Relaxed crystal structures

MgAl28O42 (R-3), no spin, relaxed in r2SCAN:
{"group": "R-3", "cell": {"a": 12.72, "c": 13.179}, "sites": [["Mg", "3a", 0, 0, 0], ["Al", "6c", 0, 0, 0.1842], ["Al", "6c", 0, 0, 0.4102], ["Al", "18f", 0.0482, 0.243, 0.5183], ["Al", "18f", 0.0488, 0.2372, 0.3137], ["Al", "18f", 0.0487, 0.2384, 0.8152], ["Al", "18f", 0.0485, 0.2436, 0.0199], ["O", "18f", 0.0041, 0.3431, 0.0843], ["O", "18f", 0.0338, 0.5676, 0.4182], ["O", "18f", 0.0444, 0.906, 0.2504], ["O", "18f", 0.0464, 0.8831, 0.5888], ["O", "18f", 0.051, 0.5632, 0.084], ["O", "18f", 0.054, 0.9082, 0.915], ["O", "18f", 0.0576, 0.585, 0.7474]]}

CaAl28O42 (R-3), no spin, relaxed in r2SCAN:
{"group": "R-3", "cell": {"a": 12.788, "c": 13.244}, "sites": [["Ca", "3a", 0, 0, 0], ["Al", "6c", 0, 0, 0.1911], ["Al", "6c", 0, 0, 0.4113], ["Al", "18f", 0.0493, 0.244, 0.5187], ["Al", "18f", 0.0499, 0.2374, 0.3143], ["Al", "18f", 0.0505, 0.2388, 0.8154], ["Al", "18f", 0.0477, 0.2471, 0.0214], ["O", "18f", 0.0032, 0.3449, 0.0854], ["O", "18f", 0.0341, 0.569, 0.4164], ["O", "18f", 0.0432, 0.9045, 0.2524], ["O", "18f", 0.0455, 0.8823, 0.5878], ["O", "18f", 0.0507, 0.5637, 0.0842], ["O", "18f", 0.0552, 0.9005, 0.9081], ["O", "18f", 0.0584, 0.5847, 0.7465]]}

MgAl28O42 (P1), no spin, relaxed in r2SCAN:
{"group": "P1", "cell": {"a": 7.064, "b": 8.343, "c": 11.495, "alpha": 97.2, "beta": 84.58, "gamma": 113.19}, "sites": [["Mg", "1a", 0.0122, 0.0072, 0.0073], ["Al", "1a", 0.2473, 0.1046, 0.1681], ["Al", "1a", 0.5716, 0.2539, 0.3813], ["Al", "1a", 0.8099, 0.3584, 0.5385], ["Al", "1a", 0.779, 0.9039, 0.8557], ["Al", "1a", 0.5316, 0.7891, 0.6878], ["Al", "1a", 0.3262, 0.3765, 0.56], ["Al", "1a", 0.4765, 0.6568, 0.9858], ["Al", "1a", 0.6213, 0.9367, 0.4172], ["Al", "1a", 0.7586, 0.2291, 0.8379], ["Al", "1a", 0.9207, 0.5189, 0.2672], ["Al", "1a", 0.0401, 0.7918, 0.6962], ["Al", "1a", 0.6723, 0.6304, 0.4457], ["Al", "1a", 0.5225, 0.3443, 0.0134], ["Al", "1a", 0.3753, 0.0559, 0.5925], ["Al", "1a", 0.2421, 0.7711, 0.1577], ["Al", "1a", 0.0778, 0.4822, 0.7257], ["Al", "1a", 0.9608, 0.2026, 0.3029], ["Al", "1a", 0.5936, 0.4865, 0.7305], ["Al", "1a", 0.737, 0.7701, 0.165], ["Al", "1a", 0.8807, 0.0576, 0.5891], ["Al", "1a", 0.023, 0.3501, 0.0155], ["Al", "1a", 0.1709, 0.6304, 0.445], ["Al", "1a", 0.3118, 0.9132, 0.8699], ["Al", "1a", 0.4063, 0.5098, 0.2709], ["Al", "1a", 0.262, 0.2345, 0.8387], ["Al", "1a", 0.125, 0.9431, 0.4119], ["Al", "1a", 0.9752, 0.6507, 0.9823], ["Al", "1a", 0.6822, 0.0907, 0.1315], ["O", "1a", 0.232, 0.2824, 0.2591], ["O", "1a", 0.3589, 0.5589, 0.6901], ["O", "1a", 0.5255, 0.8472, 0.1131], ["O", "1a", 0.6513, 0.1042, 0.5601], ["O", "1a", 0.8041, 0.4145, 0.9702], ["O", "1a", 0.9537, 0.7039, 0.4006], ["O", "1a", 0.0822, 0.9914, 0.8351], ["O", "1a", 0.2331, 0.9505, 0.2612], ["O", "1a", 0.3728, 0.255, 0.6889], ["O", "1a", 0.5232, 0.5425, 0.1125], ["O", "1a", 0.6642, 0.8197, 0.5429], ["O", "1a", 0.806, 0.1015, 0.9731], ["O", "1a", 0.9893, 0.41, 0.3896], ["O", "1a", 0.0828, 0.6821, 0.8293], ["O", "1a", 0.5059, 0.1903, 0.115], ["O", "1a", 0.6276, 0.495, 0.57], ["O", "1a", 0.7902, 0.766, 0.98], ["O", "1a", 0.9262, 0.0428, 0.4143], ["O", "1a", 0.0612, 0.3284, 0.8406], ["O", "1a", 0.2215, 0.6197, 0.263], ["O", "1a", 0.3426, 0.8958, 0.7011], ["O", "1a", 0.7597, 0.726, 0.7417], ["O", "1a", 0.635, 0.4522, 0.3086], ["O", "1a", 0.4777, 0.1536, 0.8809], ["O", "1a", 0.3378, 0.8681, 0.459], ["O", "1a", 0.195, 0.5854, 0.025], ["O", "1a", 0.0446, 0.2959, 0.5989], ["O", "1a", 0.9259, 0.0094, 0.1715], ["O", "1a", 0.7587, 0.0297, 0.7431], ["O", "1a", 0.6258, 0.7475, 0.3146], ["O", "1a", 0.4813, 0.4637, 0.885], ["O", "1a", 0.3246, 0.1723, 0.465], ["O", "1a", 0.2003, 0.8939, 0.0267], ["O", "1a", 0.0448, 0.6014, 0.5973], ["O", "1a", 0.9072, 0.3163, 0.1666], ["O", "1a", 0.4958, 0.808, 0.8727], ["O", "1a", 0.3681, 0.5315, 0.4451], ["O", "1a", 0.217, 0.247, 0.0138], ["O", "1a", 0.0714, 0.9543, 0.5928], ["O", "1a", 0.9329, 0.6686, 0.154], ["O", "1a", 0.7832, 0.3848, 0.7319], ["O", "1a", 0.6565, 0.0896, 0.2976]]}
